Relaxed structures: Bi(0001) on ZnF2(110) (rutile structure)

The metal film is strained to fit the substrate, and the learned potential PET-MAD placed it. DFT then relaxed the substrate's upper half and the film's two nearest planes, with the rest of the film rigid.

The strained film alone (36 Bi atoms), relaxed in r2SCAN+rVV10:
36
Lattice="-6.6226 -6.2368 0 6.6226 -9.3552 0 0 0 32.6829" pbc="T T F"
Bi 1.29 -12.351 17.031
Bi 4.705 -9.201 17.049
Bi 0.229 -8.206 17.007
Bi -0.85 -4.01 17.018
Bi -4.236 -7.177 17.092
Bi 3.53 -5.03 17.114
Bi 3.853 -11.648 18.63
Bi -1.651 -6.459 18.635
Bi 0.561 -14.755 18.738
Bi -0.542 -10.603 18.711
Bi 2.752 -7.516 18.667
Bi 1.608 -3.35 18.76
Bi -1.49 -13.073 21.242
Bi 1.822 -9.954 21.242
Bi -2.594 -8.915 21.242
Bi 0.718 -5.796 21.242
Bi -3.697 -4.757 21.242
Bi -0.386 -1.639 21.242
Bi 1.086 -12.38 22.855
Bi 4.397 -9.261 22.855
Bi -0.018 -8.222 22.855
Bi -4.433 -7.182 22.855
Bi 3.293 -5.104 22.855
Bi -1.122 -4.064 22.855
Bi 0.35 -14.805 25.253
Bi 3.661 -11.687 25.253
Bi -0.754 -10.647 25.253
Bi 2.557 -7.529 25.253
Bi -1.858 -6.49 25.253
Bi 1.454 -3.371 25.253
Bi -1.49 -13.073 26.866
Bi 1.822 -9.954 26.866
Bi -2.594 -8.915 26.866
Bi 0.718 -5.796 26.866
Bi -3.697 -4.757 26.866
Bi -0.386 -1.639 26.866

The substrate's slab alone (60 F and 30 Zn atoms), relaxed in r2SCAN+rVV10:
90
Lattice="-6.6226 -6.2368 0 6.6226 -9.3552 0 0 0 32.6829" pbc="T T F"
F -3.312 -9.358 5.5
F 3.311 -9.358 5.5
F -3.312 -6.24 5.5
F 3.311 -6.24 5.5
F -3.312 -3.122 5.5
F 1.227 -14.034 6.632
F -1.228 -10.916 6.632
F 1.227 -10.916 6.632
Zn 3.311 -10.917 6.641
F -5.395 -7.797 6.632
Zn -3.312 -7.799 6.641
F -1.228 -7.797 6.632
F 1.227 -7.797 6.632
Zn 3.311 -7.799 6.641
F 5.394 -7.797 6.632
Zn -3.312 -4.681 6.641
F -1.228 -4.679 6.632
F 1.227 -4.679 6.632
Zn 3.311 -4.68 6.641
F -1.228 -1.56 6.632
Zn -0.001 -12.475 6.827
Zn -0.001 -9.356 6.827
Zn -0.001 -6.238 6.827
Zn -0.001 -3.119 6.827
Zn -0.001 -0.001 6.827
F -3.311 -9.356 8.071
F 3.312 -9.356 8.071
F -3.311 -6.238 8.071
F 3.312 -6.238 8.071
F -3.311 -3.119 8.071
F 0 -12.474 8.789
F 0 -9.355 8.789
F 0 -6.237 8.789
F 0 -3.119 8.789
F -0.001 0 8.789
Zn 0 -14.033 10.085
F -2.005 -10.914 10.085
Zn 0 -10.914 10.085
F 2.005 -10.914 10.085
F 4.617 -10.914 10.085
Zn -3.311 -9.355 10.085
Zn 3.311 -9.355 10.085
F -4.617 -7.796 10.085
F -2.005 -7.796 10.085
Zn 0 -7.796 10.085
F 2.005 -7.796 10.085
F 4.617 -7.796 10.085
Zn -3.311 -6.237 10.085
Zn 3.311 -6.237 10.085
F -4.617 -4.678 10.085
F -2.005 -4.678 10.085
Zn 0 -4.678 10.085
F 2.005 -4.678 10.085
Zn -3.311 -3.118 10.085
Zn 0 -1.559 10.085
F 0 -12.474 11.38
F 0 -9.355 11.38
F 0 -6.237 11.38
F 0 -3.119 11.38
F 0 0 11.38
F -3.313 -9.357 12.098
F 3.309 -9.357 12.098
F -3.313 -6.238 12.098
F 3.31 -6.238 12.098
F -3.313 -3.12 12.098
Zn -0.002 -12.474 13.34
Zn -0.002 -9.356 13.34
Zn 6.62 -9.356 13.34
Zn -0.002 -6.237 13.34
Zn -0.002 -3.119 13.34
F 1.226 -14.034 13.535
F -1.23 -10.915 13.536
F 1.226 -10.915 13.535
Zn 3.309 -10.917 13.528
F -5.397 -7.797 13.535
Zn -3.314 -7.798 13.528
F -1.23 -7.797 13.536
F 1.225 -7.797 13.535
Zn 3.309 -7.798 13.528
F 5.393 -7.797 13.536
Zn -3.314 -4.68 13.528
F -1.23 -4.678 13.536
F 1.226 -4.678 13.535
Zn 3.309 -4.68 13.528
F -1.23 -1.56 13.536
F -3.314 -9.357 14.668
F 3.308 -9.357 14.668
F -3.314 -6.239 14.668
F 3.308 -6.239 14.668
F -3.314 -3.121 14.668

The strained film alone (36 Bi atoms), relaxed in r2SCAN+rVV10:
36
Lattice="-6.6226 -6.2368 0 6.6226 -9.3552 0 0 0 32.6829" pbc="T T F"
Bi 1.45 -12.341 16.498
Bi -2.965 -11.302 16.498
Bi 4.761 -9.223 16.498
Bi 0.346 -8.183 16.498
Bi -4.069 -7.144 16.498
Bi -0.758 -4.025 16.498
Bi 0.667 -14.772 18.136
Bi 3.978 -11.654 18.136
Bi -0.437 -10.614 18.136
Bi 2.874 -7.496 18.136
Bi -1.541 -6.456 18.136
Bi 1.771 -3.338 18.136
Bi -1.393 -13.1 20.693
Bi 1.918 -9.981 20.693
Bi -2.497 -8.942 20.693
Bi 0.814 -5.824 20.693
Bi -3.601 -4.784 20.693
Bi -0.289 -1.666 20.693
Bi 1.182 -12.407 22.306
Bi 4.494 -9.288 22.306
Bi 0.079 -8.249 22.306
Bi -4.337 -7.21 22.306
Bi 3.39 -5.131 22.306
Bi -1.025 -4.091 22.306
Bi 0.447 -14.832 24.704
Bi 3.758 -11.714 24.704
Bi -0.657 -10.674 24.704
Bi 2.654 -7.556 24.704
Bi -1.761 -6.517 24.704
Bi 1.55 -3.398 24.704
Bi -1.393 -13.1 26.317
Bi 1.918 -9.981 26.317
Bi -2.497 -8.942 26.317
Bi 0.814 -5.824 26.317
Bi -3.601 -4.784 26.317
Bi -0.289 -1.666 26.317
